Relaxed structures from a DFT study of SiClF2 adsorbed on Si-terminated C49-TiSi2(021) (axes a < c < b)

They can include metastable forms and reference structures, such as a clean host or a free molecule. Learned potentials proposed many of the starting structures, and made any amorphous part.

A slab (ClF2Si61Ti30), relaxed in rev-vdW-DF2 with the first 50 atoms held:
94
Lattice="11.7086 0 0 -1.6479 11.592 0 0 0 25" pbc="T T F"
Si 1.822 2.099 6
Si 10.859 4.418 6
Si 8.188 6.736 6
Si 5.517 9.055 6
Si 2.845 11.373 6
Si 8.806 2.053 6.371
Si 6.135 4.371 6.371
Si 3.464 6.689 6.371
Si 0.793 9.008 6.371
Si 9.83 11.326 6.371
Ti 7.108 0.096 7.026
Ti 4.437 2.414 7.026
Ti 1.766 4.732 7.026
Ti -0.906 7.051 7.026
Ti 8.132 9.369 7.026
Ti 11.299 2.226 7.299
Ti 8.627 4.544 7.299
Ti 5.956 6.863 7.299
Ti 3.285 9.181 7.299
Ti 0.614 11.499 7.299
Si 9.6 0.269 7.954
Si 6.929 2.587 7.954
Si 4.258 4.906 7.954
Si 1.586 7.224 7.954
Si -1.085 9.543 7.954
Si 4.876 0.222 8.325
Si 2.205 2.541 8.325
Si -0.466 4.859 8.325
Si 8.571 7.177 8.325
Si 5.9 9.496 8.325
Si 0.732 0.844 9.162
Si 9.77 3.162 9.162
Si 7.098 5.481 9.162
Si 4.427 7.799 9.162
Si 1.756 10.117 9.162
Si 7.717 0.797 9.533
Si 5.045 3.115 9.533
Si 2.374 5.434 9.533
Si -0.297 7.752 9.533
Si 8.74 10.07 9.533
Ti 3.347 1.158 10.188
Ti 0.676 3.477 10.188
Ti 9.713 5.795 10.188
Ti 7.042 8.114 10.188
Ti 4.371 10.432 10.188
Ti 10.209 0.97 10.46
Ti 7.538 3.289 10.46
Ti 4.866 5.607 10.46
Ti 2.195 7.926 10.46
Ti -0.476 10.244 10.46
Si 5.843 1.336 11.133
Si 3.171 3.655 11.133
Si 0.506 5.974 11.132
Si 9.543 8.296 11.147
Si 6.867 10.617 11.132
Si 1.15 1.322 11.513
Si 10.184 3.632 11.507
Si 7.48 5.921 11.482
Si 4.834 8.275 11.507
Si 2.171 10.599 11.512
Si 8.712 1.932 12.321
Si 6.028 4.247 12.328
Si 3.358 6.579 12.32
Si 0.705 8.901 12.318
Si 9.736 11.223 12.319
Si 3.926 1.825 12.803
Si 1.258 4.138 12.807
Si 10.316 6.453 12.846
Si 7.607 8.803 12.839
Si 4.943 11.101 12.806
Ti 11.249 2.171 13.331
Ti 8.58 4.461 13.31
Ti 5.879 6.803 13.311
Ti 3.238 9.125 13.328
Ti 0.569 11.448 13.338
Ti 6.46 2.047 13.614
Ti 3.789 4.365 13.614
Ti 1.113 6.684 13.62
Ti 10.181 9.029 13.596
Ti 7.482 11.315 13.62
Si 8.374 6.96 14.225
Si 4.788 0.135 14.365
Si 2.131 2.441 14.365
Si -0.532 4.73 14.369
Si 5.781 9.412 14.367
Si 8.886 2.146 14.636
Si 6.229 4.477 14.642
Si 3.546 6.781 14.636
Si 0.896 9.102 14.63
Si 9.909 11.437 14.633
Si 8.759 7.495 16.461
F 9.918 8.605 16.626
F 7.469 8.127 17.162
Cl 9.312 5.876 17.592

A slab (ClF2Si61Ti30), relaxed in rev-vdW-DF2 with the first 50 atoms held:
94
Lattice="11.7086 0 0 -1.6479 11.592 0 0 0 25" pbc="T T F"
Si 1.822 2.099 6
Si 10.859 4.418 6
Si 8.188 6.736 6
Si 5.517 9.055 6
Si 2.845 11.373 6
Si 8.806 2.053 6.371
Si 6.135 4.371 6.371
Si 3.464 6.689 6.371
Si 0.793 9.008 6.371
Si 9.83 11.326 6.371
Ti 7.108 0.096 7.026
Ti 4.437 2.414 7.026
Ti 1.766 4.732 7.026
Ti -0.906 7.051 7.026
Ti 8.132 9.369 7.026
Ti 11.299 2.226 7.299
Ti 8.627 4.544 7.299
Ti 5.956 6.863 7.299
Ti 3.285 9.181 7.299
Ti 0.614 11.499 7.299
Si 9.6 0.269 7.954
Si 6.929 2.587 7.954
Si 4.258 4.906 7.954
Si 1.586 7.224 7.954
Si -1.085 9.543 7.954
Si 4.876 0.222 8.325
Si 2.205 2.541 8.325
Si -0.466 4.859 8.325
Si 8.571 7.177 8.325
Si 5.9 9.496 8.325
Si 0.732 0.844 9.162
Si 9.77 3.162 9.162
Si 7.098 5.481 9.162
Si 4.427 7.799 9.162
Si 1.756 10.117 9.162
Si 7.717 0.797 9.533
Si 5.045 3.115 9.533
Si 2.374 5.434 9.533
Si -0.297 7.752 9.533
Si 8.74 10.07 9.533
Ti 3.347 1.158 10.188
Ti 0.676 3.477 10.188
Ti 9.713 5.795 10.188
Ti 7.042 8.114 10.188
Ti 4.371 10.432 10.188
Ti 10.209 0.97 10.46
Ti 7.538 3.289 10.46
Ti 4.866 5.607 10.46
Ti 2.195 7.926 10.46
Ti -0.476 10.244 10.46
Si 5.843 1.336 11.133
Si 3.171 3.655 11.133
Si 0.507 5.974 11.132
Si 9.542 8.297 11.148
Si 6.867 10.616 11.132
Si 1.15 1.322 11.512
Si 10.184 3.632 11.507
Si 7.48 5.92 11.482
Si 4.834 8.275 11.507
Si 2.171 10.598 11.513
Si 8.712 1.932 12.32
Si 6.028 4.247 12.328
Si 3.358 6.579 12.321
Si 0.703 8.901 12.319
Si 9.737 11.223 12.318
Si 3.926 1.825 12.803
Si 1.258 4.138 12.807
Si 10.316 6.452 12.84
Si 7.608 8.803 12.846
Si 4.943 11.102 12.806
Ti 11.249 2.172 13.329
Ti 8.579 4.459 13.311
Ti 5.88 6.803 13.31
Ti 3.238 9.125 13.33
Ti 0.569 11.448 13.338
Ti 6.459 2.047 13.614
Ti 3.789 4.365 13.614
Ti 1.113 6.682 13.62
Ti 10.178 9.031 13.598
Ti 7.483 11.316 13.62
Si 8.381 6.952 14.225
Si 4.788 0.135 14.365
Si 2.131 2.441 14.365
Si -0.533 4.73 14.368
Si 5.781 9.414 14.368
Si 8.886 2.146 14.636
Si 6.227 4.478 14.642
Si 3.546 6.781 14.636
Si 0.893 9.102 14.632
Si 9.909 11.442 14.631
Si 8.856 7.416 16.459
F 9.827 8.695 16.615
F 9.628 6.212 17.173
Cl 7.183 7.795 17.583

A slab (ClF2Si61Ti30), relaxed in rev-vdW-DF2 with the first 50 atoms held:
94
Lattice="11.7086 0 0 -1.6479 11.592 0 0 0 25" pbc="T T F"
Si 1.822 2.099 6
Si 10.859 4.418 6
Si 8.188 6.736 6
Si 5.517 9.055 6
Si 2.845 11.373 6
Si 8.806 2.053 6.371
Si 6.135 4.371 6.371
Si 3.464 6.689 6.371
Si 0.793 9.008 6.371
Si 9.83 11.326 6.371
Ti 7.108 0.096 7.026
Ti 4.437 2.414 7.026
Ti 1.766 4.732 7.026
Ti -0.906 7.051 7.026
Ti 8.132 9.369 7.026
Ti 11.299 2.226 7.299
Ti 8.627 4.544 7.299
Ti 5.956 6.863 7.299
Ti 3.285 9.181 7.299
Ti 0.614 11.499 7.299
Si 9.6 0.269 7.954
Si 6.929 2.587 7.954
Si 4.258 4.906 7.954
Si 1.586 7.224 7.954
Si -1.085 9.543 7.954
Si 4.876 0.222 8.325
Si 2.205 2.541 8.325
Si -0.466 4.859 8.325
Si 8.571 7.177 8.325
Si 5.9 9.496 8.325
Si 0.732 0.844 9.162
Si 9.77 3.162 9.162
Si 7.098 5.481 9.162
Si 4.427 7.799 9.162
Si 1.756 10.117 9.162
Si 7.717 0.797 9.533
Si 5.045 3.115 9.533
Si 2.374 5.434 9.533
Si -0.297 7.752 9.533
Si 8.74 10.07 9.533
Ti 3.347 1.158 10.188
Ti 0.676 3.477 10.188
Ti 9.713 5.795 10.188
Ti 7.042 8.114 10.188
Ti 4.371 10.432 10.188
Ti 10.209 0.97 10.46
Ti 7.538 3.289 10.46
Ti 4.866 5.607 10.46
Ti 2.195 7.926 10.46
Ti -0.476 10.244 10.46
Si 5.844 1.344 11.132
Si 3.172 3.654 11.133
Si 0.5 5.973 11.133
Si 9.545 8.293 11.132
Si 6.871 10.615 11.153
Si 1.147 1.324 11.512
Si 10.187 3.64 11.512
Si 7.512 5.951 11.506
Si 4.809 8.239 11.481
Si 2.163 10.594 11.506
Si 8.712 1.948 12.317
Si 6.04 4.251 12.32
Si 3.356 6.565 12.327
Si 0.688 8.897 12.32
Si 9.74 11.218 12.317
Si 3.92 1.827 12.809
Si 1.255 4.144 12.802
Si 10.294 6.457 12.809
Si 7.649 8.768 12.848
Si 4.933 11.125 12.848
Ti 11.254 2.174 13.339
Ti 8.577 4.492 13.328
Ti 5.907 6.778 13.308
Ti 3.208 9.121 13.308
Ti 0.568 11.442 13.328
Ti 6.46 2.045 13.62
Ti 3.788 4.365 13.613
Ti 1.118 6.683 13.613
Ti 10.153 9.002 13.62
Ti 7.509 11.35 13.607
Si 5.715 9.282 14.223
Si 4.758 0.14 14.375
Si 2.115 2.455 14.365
Si -0.539 4.758 14.365
Si 8.506 7.049 14.376
Si 8.885 2.173 14.627
Si 6.213 4.468 14.635
Si 3.558 6.798 14.64
Si 0.878 9.099 14.635
Si 9.938 11.421 14.628
Si 5.949 9.556 16.521
Cl 7.243 11.05 17.122
F 6.47 8.21 17.211
F 4.541 9.88 17.208

A slab (ClF2Si61Ti30), relaxed in rev-vdW-DF2 with the first 50 atoms held:
94
Lattice="11.7086 0 0 -1.6479 11.592 0 0 0 25" pbc="T T F"
Si 1.822 2.099 6
Si 10.859 4.418 6
Si 8.188 6.736 6
Si 5.517 9.055 6
Si 2.845 11.373 6
Si 8.806 2.053 6.371
Si 6.135 4.371 6.371
Si 3.464 6.689 6.371
Si 0.793 9.008 6.371
Si 9.83 11.326 6.371
Ti 7.108 0.096 7.026
Ti 4.437 2.414 7.026
Ti 1.766 4.732 7.026
Ti -0.906 7.051 7.026
Ti 8.132 9.369 7.026
Ti 11.299 2.226 7.299
Ti 8.627 4.544 7.299
Ti 5.956 6.863 7.299
Ti 3.285 9.181 7.299
Ti 0.614 11.499 7.299
Si 9.6 0.269 7.954
Si 6.929 2.587 7.954
Si 4.258 4.906 7.954
Si 1.586 7.224 7.954
Si -1.085 9.543 7.954
Si 4.876 0.222 8.325
Si 2.205 2.541 8.325
Si -0.466 4.859 8.325
Si 8.571 7.177 8.325
Si 5.9 9.496 8.325
Si 0.732 0.844 9.162
Si 9.77 3.162 9.162
Si 7.098 5.481 9.162
Si 4.427 7.799 9.162
Si 1.756 10.117 9.162
Si 7.717 0.797 9.533
Si 5.045 3.115 9.533
Si 2.374 5.434 9.533
Si -0.297 7.752 9.533
Si 8.74 10.07 9.533
Ti 3.347 1.158 10.188
Ti 0.676 3.477 10.188
Ti 9.713 5.795 10.188
Ti 7.042 8.114 10.188
Ti 4.371 10.432 10.188
Ti 10.209 0.97 10.46
Ti 7.538 3.289 10.46
Ti 4.866 5.607 10.46
Ti 2.195 7.926 10.46
Ti -0.476 10.244 10.46
Si 5.848 1.341 11.148
Si 3.172 3.661 11.132
Si 0.501 5.973 11.133
Si 9.537 8.291 11.133
Si 6.872 10.611 11.132
Si 1.14 1.32 11.507
Si 10.185 3.643 11.512
Si 7.516 5.959 11.513
Si 4.841 8.269 11.507
Si 2.137 10.557 11.482
Si 8.718 1.946 12.318
Si 6.042 4.268 12.319
Si 3.37 6.569 12.321
Si 0.685 8.884 12.328
Si 9.724 11.216 12.32
Si 3.913 1.848 12.84
Si 1.248 4.146 12.806
Si 10.292 6.462 12.803
Si 7.624 8.775 12.806
Si 4.973 11.09 12.846
Ti 11.252 2.169 13.328
Ti 8.582 4.492 13.338
Ti 5.907 6.808 13.331
Ti 3.237 9.097 13.31
Ti 0.536 11.44 13.311
Ti 6.486 2.075 13.597
Ti 3.788 4.36 13.62
Ti 1.117 6.684 13.614
Ti 10.155 9.002 13.614
Ti 7.479 11.32 13.62
Si 4.68 0.003 14.225
Si 2.087 2.456 14.367
Si -0.555 4.772 14.365
Si 8.497 7.078 14.365
Si 5.835 9.367 14.368
Si 8.911 2.147 14.63
Si 6.215 4.483 14.632
Si 3.543 6.783 14.636
Si 0.886 9.114 14.642
Si 9.912 11.418 14.636
Si 5.073 0.542 16.459
F 6.215 1.671 16.615
F 3.778 1.155 17.168
Cl 4.014 10.527 17.589

A slab (ClF2Si61Ti30), relaxed in rev-vdW-DF2 with the first 50 atoms held:
94
Lattice="11.7086 0 0 -1.6479 11.592 0 0 0 25" pbc="T T F"
Si 1.822 2.099 6
Si 10.859 4.418 6
Si 8.188 6.736 6
Si 5.517 9.055 6
Si 2.845 11.373 6
Si 8.806 2.053 6.371
Si 6.135 4.371 6.371
Si 3.464 6.689 6.371
Si 0.793 9.008 6.371
Si 9.83 11.326 6.371
Ti 7.108 0.096 7.026
Ti 4.437 2.414 7.026
Ti 1.766 4.732 7.026
Ti -0.906 7.051 7.026
Ti 8.132 9.369 7.026
Ti 11.299 2.226 7.299
Ti 8.627 4.544 7.299
Ti 5.956 6.863 7.299
Ti 3.285 9.181 7.299
Ti 0.614 11.499 7.299
Si 9.6 0.269 7.954
Si 6.929 2.587 7.954
Si 4.258 4.906 7.954
Si 1.586 7.224 7.954
Si -1.085 9.543 7.954
Si 4.876 0.222 8.325
Si 2.205 2.541 8.325
Si -0.466 4.859 8.325
Si 8.571 7.177 8.325
Si 5.9 9.496 8.325
Si 0.732 0.844 9.162
Si 9.77 3.162 9.162
Si 7.098 5.481 9.162
Si 4.427 7.799 9.162
Si 1.756 10.117 9.162
Si 7.717 0.797 9.533
Si 5.045 3.115 9.533
Si 2.374 5.434 9.533
Si -0.297 7.752 9.533
Si 8.74 10.07 9.533
Ti 3.347 1.158 10.188
Ti 0.676 3.477 10.188
Ti 9.713 5.795 10.188
Ti 7.042 8.114 10.188
Ti 4.371 10.432 10.188
Ti 10.209 0.97 10.46
Ti 7.538 3.289 10.46
Ti 4.866 5.607 10.46
Ti 2.195 7.926 10.46
Ti -0.476 10.244 10.46
Si 5.838 1.346 11.133
Si 3.171 3.65 11.134
Si 0.511 5.965 11.127
Si 9.53 8.294 11.136
Si 6.87 10.605 11.139
Si 1.147 1.322 11.515
Si 10.182 3.645 11.518
Si 7.496 5.972 11.536
Si 4.857 8.265 11.535
Si 2.177 10.595 11.516
Si 8.712 1.952 12.33
Si 6.035 4.271 12.316
Si 3.378 6.576 12.321
Si 0.705 8.902 12.328
Si 9.736 11.216 12.321
Si 3.92 1.816 12.816
Si 1.249 4.135 12.815
Si 10.319 6.453 12.754
Si 7.621 8.784 12.837
Si 4.944 11.118 12.781
Ti 11.249 2.164 13.335
Ti 8.576 4.5 13.341
Ti 3.242 9.129 13.342
Ti 0.56 11.439 13.329
Ti 5.904 6.824 13.499
Ti 6.451 2.075 13.62
Ti 3.792 4.346 13.596
Ti 1.123 6.68 13.613
Ti 10.162 8.995 13.617
Ti 7.482 11.331 13.619
Si 8.574 7.036 14.33
Si 4.809 0.116 14.361
Si 2.112 2.434 14.357
Si -0.569 4.77 14.352
Si 5.788 9.463 14.362
Si 8.879 2.155 14.648
Si 3.506 6.753 14.641
Si 0.878 9.098 14.644
Si 9.908 11.408 14.634
Si 6.177 4.435 14.698
Si 6.107 7.143 16.103
F 7.266 7.957 16.888
F 4.818 7.521 17.021
Cl 6.52 5.144 17.059
